Relaxed structures from a DFT study of Sn on Si's site at the 90° Shockley partial in Si (Fd-3m)

They can include metastable forms and reference structures, such as a clean host or a free molecule. Learned potentials proposed many of the starting structures, and made any amorphous part.

The defect in the dipole's cell (Si575Sn, charge -2, net moment 2 μB), relaxed in r2SCAN:
576
Lattice="18.8433 -18.9121 -0.0004 21.0148 18.9121 -0.0003 0 0 15.3992" pbc="T T T"
Si 16.454 -12.992 0.046
Si 23.086 -12.988 0.043
Si 18.67 -12.203 0.038
Si 25.258 -12.154 0.035
Si 11.943 -9.823 0.033
Si 14.177 -9.032 -0.001
Si 9.707 -5.783 0.046
Si 30.711 5.956 0.045
Si 26.257 9.063 0.001
Si 28.493 9.868 0.033
Si 15.17 12.168 0.035
Si 21.757 12.213 0.04
Si 17.346 12.996 0.044
Si 23.972 13.002 0.048
Si 21.014 -16.149 0.1
Si 16.557 -15.352 0.09
Si 7.476 -6.647 0.051
Si 9.699 -3.367 0.067
Si 31.779 -2.872 0.124
Si 5.07 -2.743 0.107
Si 35.362 2.75 0.106
Si 8.653 2.898 0.127
Sn 30.703 3.357 0.079
Si 4.346 3.572 0.1
Si 32.966 6.701 0.05
Si 17.248 15.346 0.098
Si 23.874 15.361 0.092
Si 19.422 16.161 0.1
Si 37.951 -0.393 0.184
Si 2.487 0.405 0.188
Si 35.694 0.394 0.249
Si 4.742 -0.388 0.255
Si 31.335 -0.586 0.519
Si 9.098 0.619 0.528
Si 29.061 -0.598 1.443
Si 11.365 0.625 1.43
Si 15.748 -0.397 1.694
Si 24.656 0.406 1.708
Si 26.368 -5.917 1.845
Si 26.43 -3.577 1.808
Si 13.15 -3.473 1.824
Si 19.891 -3.541 1.829
Si 28.647 -2.886 1.788
Si 15.447 -2.741 1.82
Si 22.123 -2.733 1.82
Si 22.399 -0.384 1.763
Si 18.005 0.394 1.756
Si 18.29 2.742 1.816
Si 24.941 2.755 1.838
Si 11.782 2.908 1.783
Si 27.225 3.485 1.846
Si 13.997 3.593 1.802
Si 20.522 3.552 1.829
Si 14.059 5.931 1.843
Si 15.293 -9.838 1.929
Si 21.946 -9.84 1.917
Si 28.522 -9.795 1.865
Si 17.523 -9.054 1.917
Si 24.142 -9.032 1.907
Si 30.738 -6.785 1.861
Si 17.555 -6.692 1.875
Si 24.161 -6.687 1.866
Si 13.084 -5.851 1.88
Si 19.785 -5.899 1.868
Si 20.636 5.91 1.868
Si 27.335 5.868 1.88
Si 16.266 6.701 1.865
Si 22.867 6.704 1.878
Si 9.69 6.8 1.86
Si 16.286 9.045 1.906
Si 22.903 9.067 1.919
Si 11.907 9.81 1.865
Si 18.482 9.852 1.918
Si 25.133 9.853 1.931
Si 17.701 -16.142 2.023
Si 19.897 -15.348 2.016
Si 13.09 -13.016 1.983
Si 19.788 -12.992 1.969
Si 15.317 -12.21 1.966
Si 21.985 -12.195 1.961
Si 10.814 -9.017 1.961
Si 10.828 -6.615 1.961
Si 32.917 -5.978 1.965
Si 6.32 -5.879 1.982
Si 32.857 -3.647 2.036
Si 6.249 -3.507 2.019
Si 34.996 -2.773 2.036
Si 8.47 -2.644 2.028
Si 5.444 2.772 2.035
Si 34.223 3.522 2.043
Si 7.572 3.663 2.039
Si 7.511 5.995 1.966
Si 29.583 6.671 1.979
Si 29.601 9.063 1.973
Si 18.445 12.205 1.963
Si 25.11 12.223 1.968
Si 20.642 13.004 1.971
Si 20.538 15.359 2.018
Si 22.735 16.154 2.024
Si 1.416 -0.397 2.107
Si 39.022 0.409 2.104
Si 34.643 -0.43 2.203
Si 5.81 0.425 2.204
Si 32.052 2.6 2.164
Si 8.091 -0.307 2.388
Si 32.366 0.267 2.41
Si 12.383 -0.304 3.425
Si 28.036 0.315 3.436
Si 25.742 -0.39 3.607
Si 14.674 0.403 3.595
Si 29.645 -3.745 3.738
Si 23.195 -3.525 3.747
Si 18.804 -2.75 3.75
Si 25.417 -2.733 3.725
Si 12.028 -2.645 3.742
Si 19.078 -0.401 3.689
Si 21.325 0.412 3.693
Si 15.005 2.746 3.719
Si 28.395 2.656 3.742
Si 17.225 3.537 3.745
Si 10.78 3.757 3.733
Si 18.638 -9.84 3.847
Si 25.225 -9.821 3.836
Si 14.166 -9.048 3.849
Si 20.852 -9.045 3.837
Si 27.423 -9.047 3.792
Si 14.195 -6.669 3.809
Si 20.88 -6.687 3.797
Si 27.422 -6.727 3.774
Si 29.642 -6.05 3.774
Si 16.447 -5.902 3.795
Si 23.094 -5.881 3.787
Si 16.547 -3.541 3.751
Si 21.598 2.761 3.757
Si 23.85 3.553 3.764
Si 17.331 5.893 3.786
Si 23.971 5.915 3.799
Si 10.784 6.063 3.773
Si 13.004 6.739 3.772
Si 19.545 6.699 3.798
Si 26.225 6.681 3.811
Si 13.005 9.06 3.791
Si 19.576 9.057 3.838
Si 15.202 9.834 3.835
Si 21.79 9.853 3.848
Si 21.013 -16.15 3.95
Si 16.459 -12.987 3.897
Si 23.085 -12.988 3.893
Si 18.673 -12.199 3.888
Si 25.258 -12.155 3.885
Si 11.928 -9.848 3.883
Si 7.474 -6.64 3.907
Si 9.707 -5.781 3.898
Si 9.699 -3.366 3.918
Si 4.345 3.571 3.949
Si 30.72 5.796 3.895
Si 32.949 6.666 3.902
Si 26.257 9.062 3.852
Si 28.489 9.88 3.893
Si 15.17 12.168 3.884
Si 21.757 12.213 3.89
Si 17.345 12.997 3.895
Si 23.972 13.002 3.899
Si 23.874 15.361 3.942
Si 16.58 -15.346 3.95
Si 31.777 -2.899 3.982
Si 5.07 -2.743 3.957
Si 37.956 -0.393 4.037
Si 2.487 0.405 4.038
Si 35.393 2.759 3.971
Si 8.653 2.898 3.976
Si 30.733 3.376 3.951
Si 17.247 15.348 3.953
Si 19.422 16.161 3.951
Si 4.742 -0.388 4.104
Si 35.704 0.399 4.102
Si 31.327 -0.626 4.384
Si 9.098 0.62 4.378
Si 29.057 -0.609 5.295
Si 11.365 0.625 5.28
Si 15.747 -0.4 5.544
Si 28.642 -2.893 5.638
Si 22.407 -0.38 5.609
Si 18.004 0.394 5.607
Si 24.665 0.409 5.554
Si 11.781 2.908 5.633
Si 28.522 -9.796 5.715
Si 30.738 -6.785 5.711
Si 17.555 -6.692 5.725
Si 24.161 -6.688 5.716
Si 13.082 -5.855 5.729
Si 19.786 -5.898 5.717
Si 26.367 -5.919 5.695
Si 26.427 -3.58 5.658
Si 13.148 -3.476 5.674
Si 19.894 -3.54 5.678
Si 15.445 -2.743 5.67
Si 22.128 -2.73 5.668
Si 18.287 2.742 5.668
Si 24.97 2.753 5.673
Si 27.272 3.484 5.675
Si 13.996 3.593 5.652
Si 20.517 3.553 5.683
Si 14.058 5.932 5.692
Si 20.636 5.91 5.719
Si 27.34 5.864 5.73
Si 16.265 6.701 5.714
Si 22.867 6.705 5.729
Si 9.69 6.8 5.71
Si 11.907 9.81 5.715
Si 13.092 -13.021 5.831
Si 19.79 -12.991 5.819
Si 15.318 -12.211 5.816
Si 21.986 -12.194 5.811
Si 15.292 -9.84 5.778
Si 21.947 -9.84 5.767
Si 17.522 -9.055 5.767
Si 10.813 -9.024 5.809
Si 24.142 -9.032 5.757
Si 10.827 -6.62 5.81
Si 32.92 -5.986 5.818
Si 6.319 -5.875 5.836
Si 7.511 5.995 5.816
Si 29.596 6.631 5.808
Si 16.285 9.045 5.755
Si 29.609 9.036 5.808
Si 22.902 9.067 5.769
Si 18.482 9.852 5.768
Si 25.133 9.852 5.781
Si 18.444 12.206 5.814
Si 25.11 12.223 5.818
Si 20.642 13.004 5.821
Si 17.712 -16.141 5.879
Si 19.905 -15.346 5.871
Si 32.861 -3.657 5.892
Si 6.248 -3.505 5.871
Si 34.988 -2.759 5.884
Si 8.47 -2.643 5.879
Si 31.958 2.655 5.895
Si 5.445 2.772 5.884
Si 34.183 3.518 5.869
Si 7.574 3.663 5.888
Si 20.538 15.36 5.868
Si 22.735 16.154 5.875
Si 1.419 -0.398 5.958
Si 34.626 -0.409 6.047
Si 39.027 0.41 5.956
Si 5.81 0.425 6.053
Si 8.09 -0.306 6.238
Si 32.342 0.314 6.235
Si 12.381 -0.305 7.274
Si 28.036 0.313 7.29
Si 14.672 0.403 7.444
Si 19.082 -0.402 7.538
Si 25.744 -0.388 7.456
Si 21.331 0.412 7.54
Si 27.424 -9.045 7.642
Si 20.88 -6.687 7.646
Si 27.424 -6.724 7.624
Si 29.643 -6.047 7.624
Si 16.447 -5.904 7.645
Si 23.094 -5.88 7.636
Si 29.647 -3.741 7.588
Si 16.548 -3.542 7.6
Si 23.195 -3.523 7.596
Si 18.805 -2.75 7.599
Si 25.418 -2.733 7.575
Si 12.027 -2.647 7.591
Si 15.001 2.746 7.569
Si 28.393 2.655 7.595
Si 21.612 2.761 7.6
Si 17.221 3.538 7.593
Si 23.87 3.552 7.604
Si 10.779 3.757 7.584
Si 17.33 5.894 7.635
Si 23.975 5.913 7.647
Si 10.784 6.062 7.623
Si 13.004 6.738 7.622
Si 19.543 6.7 7.647
Si 13.005 9.059 7.641
Si 16.458 -12.99 7.746
Si 23.087 -12.987 7.743
Si 18.673 -12.201 7.738
Si 25.259 -12.154 7.735
Si 11.927 -9.852 7.732
Si 18.637 -9.841 7.696
Si 25.227 -9.82 7.686
Si 14.165 -9.05 7.699
Si 20.851 -9.045 7.687
Si 14.195 -6.67 7.658
Si 9.706 -5.784 7.746
Si 30.716 5.795 7.745
Si 26.228 6.679 7.66
Si 32.947 6.662 7.75
Si 19.575 9.057 7.688
Si 26.259 9.06 7.701
Si 15.204 9.831 7.686
Si 21.789 9.855 7.698
Si 28.496 9.861 7.733
Si 15.172 12.163 7.737
Si 21.757 12.214 7.739
Si 17.344 13.001 7.744
Si 23.971 13.002 7.748
Si 21.023 -16.148 7.8
Si 16.561 -15.349 7.789
Si 7.477 -6.651 7.751
Si 9.699 -3.368 7.767
Si 31.777 -2.886 7.825
Si 5.069 -2.74 7.807
Si 35.364 2.757 7.805
Si 8.652 2.898 7.827
Si 30.726 3.378 7.767
Si 4.352 3.573 7.799
Si 17.243 15.354 7.799
Si 23.875 15.361 7.791
Si 19.42 16.163 7.8
Si 37.952 -0.391 7.883
Si 2.49 0.406 7.888
Si 35.697 0.402 7.948
Si 4.743 -0.386 7.955
Si 31.33 -0.606 8.221
Si 9.098 0.62 8.228
Si 29.063 -0.606 9.148
Si 11.365 0.625 9.13
Si 15.747 -0.399 9.392
Si 24.666 0.409 9.402
Si 26.368 -5.917 9.544
Si 26.429 -3.578 9.507
Si 13.149 -3.475 9.523
Si 19.893 -3.541 9.527
Si 28.644 -2.891 9.489
Si 15.446 -2.743 9.518
Si 22.126 -2.73 9.517
Si 22.406 -0.382 9.459
Si 18.004 0.394 9.454
Si 18.287 2.742 9.513
Si 24.971 2.754 9.522
Si 11.781 2.908 9.484
Si 27.271 3.484 9.527
Si 13.996 3.593 9.502
Si 20.518 3.552 9.523
Si 14.058 5.932 9.542
Si 15.291 -9.841 9.628
Si 21.947 -9.84 9.616
Si 28.522 -9.796 9.564
Si 17.522 -9.055 9.616
Si 24.142 -9.031 9.606
Si 30.738 -6.786 9.56
Si 17.555 -6.693 9.574
Si 24.161 -6.687 9.565
Si 13.083 -5.855 9.578
Si 19.785 -5.899 9.566
Si 20.636 5.91 9.566
Si 27.34 5.864 9.582
Si 16.265 6.701 9.565
Si 22.867 6.705 9.575
Si 9.69 6.8 9.56
Si 16.285 9.044 9.607
Si 22.902 9.067 9.617
Si 11.907 9.81 9.564
Si 18.482 9.852 9.617
Si 25.133 9.853 9.629
Si 17.711 -16.141 9.716
Si 19.905 -15.346 9.713
Si 13.092 -13.021 9.679
Si 19.79 -12.991 9.669
Si 15.317 -12.211 9.665
Si 21.986 -12.194 9.661
Si 10.813 -9.024 9.658
Si 10.827 -6.62 9.659
Si 32.919 -5.983 9.665
Si 6.319 -5.875 9.678
Si 32.858 -3.653 9.735
Si 6.248 -3.505 9.717
Si 34.987 -2.758 9.734
Si 8.47 -2.644 9.727
Si 31.959 2.653 9.706
Si 5.445 2.773 9.736
Si 34.183 3.519 9.716
Si 7.574 3.663 9.74
Si 7.511 5.995 9.666
Si 29.597 6.63 9.66
Si 29.61 9.036 9.658
Si 18.444 12.206 9.661
Si 25.11 12.223 9.666
Si 20.642 13.005 9.67
Si 20.538 15.36 9.716
Si 22.735 16.154 9.723
Si 1.418 -0.397 9.806
Si 39.025 0.41 9.802
Si 34.627 -0.408 9.894
Si 5.811 0.425 9.905
Si 8.091 -0.306 10.088
Si 32.343 0.316 10.08
Si 12.383 -0.304 11.124
Si 28.033 0.312 11.136
Si 25.739 -0.391 11.306
Si 14.674 0.403 11.293
Si 29.644 -3.748 11.437
Si 16.548 -3.541 11.449
Si 23.194 -3.525 11.446
Si 18.804 -2.75 11.447
Si 25.416 -2.734 11.424
Si 12.028 -2.645 11.44
Si 19.078 -0.401 11.385
Si 21.324 0.412 11.387
Si 15.005 2.746 11.418
Si 28.393 2.653 11.445
Si 21.598 2.761 11.444
Si 17.226 3.537 11.443
Si 23.849 3.554 11.441
Si 10.78 3.757 11.435
Si 18.638 -9.84 11.546
Si 25.225 -9.822 11.536
Si 14.166 -9.048 11.548
Si 20.852 -9.045 11.536
Si 27.422 -9.047 11.491
Si 14.195 -6.669 11.507
Si 20.88 -6.687 11.496
Si 27.422 -6.728 11.473
Si 29.641 -6.052 11.474
Si 16.447 -5.902 11.494
Si 23.093 -5.882 11.486
Si 17.331 5.893 11.485
Si 23.972 5.915 11.495
Si 10.784 6.063 11.473
Si 13.004 6.739 11.472
Si 19.545 6.699 11.496
Si 26.225 6.682 11.509
Si 13.005 9.06 11.492
Si 19.576 9.057 11.537
Si 26.257 9.063 11.549
Si 15.202 9.834 11.536
Si 21.79 9.854 11.547
Si 21.013 -16.15 11.65
Si 16.578 -15.346 11.63
Si 16.459 -12.987 11.595
Si 23.085 -12.989 11.593
Si 18.673 -12.199 11.587
Si 25.258 -12.155 11.585
Si 11.928 -9.848 11.581
Si 7.475 -6.64 11.595
Si 9.707 -5.781 11.594
Si 9.7 -3.367 11.616
Si 35.39 2.76 11.642
Si 30.732 3.373 11.583
Si 4.345 3.571 11.65
Si 30.72 5.794 11.597
Si 32.949 6.665 11.598
Si 28.49 9.879 11.572
Si 15.17 12.168 11.586
Si 21.757 12.213 11.589
Si 17.345 12.998 11.592
Si 23.972 13.002 11.597
Si 17.247 15.349 11.645
Si 23.874 15.361 11.641
Si 19.422 16.161 11.649
Si 31.773 -2.893 11.67
Si 5.07 -2.743 11.656
Si 37.955 -0.393 11.731
Si 2.487 0.405 11.737
Si 8.653 2.899 11.677
Si 4.742 -0.388 11.804
Si 35.702 0.402 11.794
Si 31.323 -0.617 12.06
Si 9.098 0.62 12.078
Si 29.053 -0.611 12.995
Si 11.366 0.625 12.98
Si 15.748 -0.398 13.242
Si 24.653 0.406 13.25
Si 28.642 -2.895 13.337
Si 22.399 -0.381 13.306
Si 18.006 0.394 13.305
Si 11.782 2.908 13.333
Si 28.522 -9.795 13.414
Si 30.738 -6.784 13.411
Si 17.555 -6.691 13.424
Si 24.159 -6.69 13.415
Si 13.084 -5.852 13.428
Si 19.786 -5.898 13.415
Si 26.366 -5.921 13.394
Si 26.425 -3.582 13.357
Si 13.149 -3.473 13.373
Si 19.891 -3.54 13.376
Si 15.446 -2.742 13.368
Si 22.124 -2.731 13.366
Si 32.045 2.599 13.444
Si 18.291 2.742 13.365
Si 24.939 2.754 13.357
Si 27.224 3.487 13.35
Si 13.998 3.592 13.352
Si 20.521 3.552 13.377
Si 14.059 5.931 13.392
Si 20.636 5.91 13.417
Si 27.334 5.868 13.431
Si 16.265 6.701 13.415
Si 22.867 6.705 13.426
Si 9.69 6.8 13.41
Si 11.907 9.811 13.415
Si 13.09 -13.016 13.529
Si 19.788 -12.993 13.519
Si 15.317 -12.209 13.515
Si 21.984 -12.196 13.511
Si 15.293 -9.838 13.478
Si 21.945 -9.841 13.467
Si 17.523 -9.054 13.466
Si 10.814 -9.017 13.506
Si 24.141 -9.033 13.456
Si 10.828 -6.616 13.508
Si 32.917 -5.977 13.516
Si 6.321 -5.878 13.53
Si 34.217 3.522 13.546
Si 7.511 5.995 13.516
Si 29.584 6.669 13.488
Si 16.286 9.045 13.456
Si 22.903 9.067 13.467
Si 29.602 9.062 13.494
Si 18.482 9.852 13.467
Si 25.133 9.853 13.479
Si 18.445 12.205 13.511
Si 25.11 12.223 13.517
Si 20.642 13.004 13.52
Si 17.701 -16.142 13.571
Si 19.897 -15.348 13.567
Si 32.857 -3.646 13.586
Si 6.249 -3.507 13.569
Si 34.995 -2.769 13.58
Si 8.47 -2.644 13.577
Si 5.444 2.772 13.585
Si 7.572 3.663 13.589
Si 20.538 15.36 13.566
Si 22.735 16.154 13.573
Si 1.416 -0.398 13.656
Si 34.641 -0.424 13.738
Si 39.022 0.409 13.653
Si 5.809 0.424 13.753
Si 8.09 -0.306 13.937
Si 32.366 0.288 13.908
Si 12.382 -0.305 14.974
Si 27.982 0.267 14.987
Si 14.674 0.403 15.143
Si 19.081 -0.4 15.238
Si 25.706 -0.416 15.156
Si 21.329 0.412 15.24
Si 27.424 -9.044 15.342
Si 20.875 -6.691 15.346
Si 27.425 -6.723 15.324
Si 29.644 -6.044 15.324
Si 16.452 -5.897 15.344
Si 23.088 -5.888 15.336
Si 29.651 -3.737 15.288
Si 16.55 -3.537 15.299
Si 23.182 -3.535 15.296
Si 25.401 -2.753 15.275
Si 18.807 -2.748 15.299
Si 12.028 -2.646 15.29
Si 28.209 2.598 15.286
Si 15.005 2.746 15.269
Si 21.607 2.762 15.299
Si 17.226 3.537 15.293
Si 23.862 3.553 15.303
Si 10.78 3.757 15.283
Si 17.331 5.894 15.334
Si 23.971 5.914 15.347
Si 10.784 6.062 15.322
Si 13.004 6.738 15.321
Si 19.545 6.699 15.346
Si 13.005 9.059 15.341
Si 18.634 -9.843 15.396
Si 25.226 -9.819 15.386
Si 20.848 -9.049 15.386
Si 14.202 -6.657 15.358
Si 26.223 6.684 15.36
Si 19.576 9.057 15.387
Si 15.203 9.834 15.385
Si 21.791 9.853 15.397
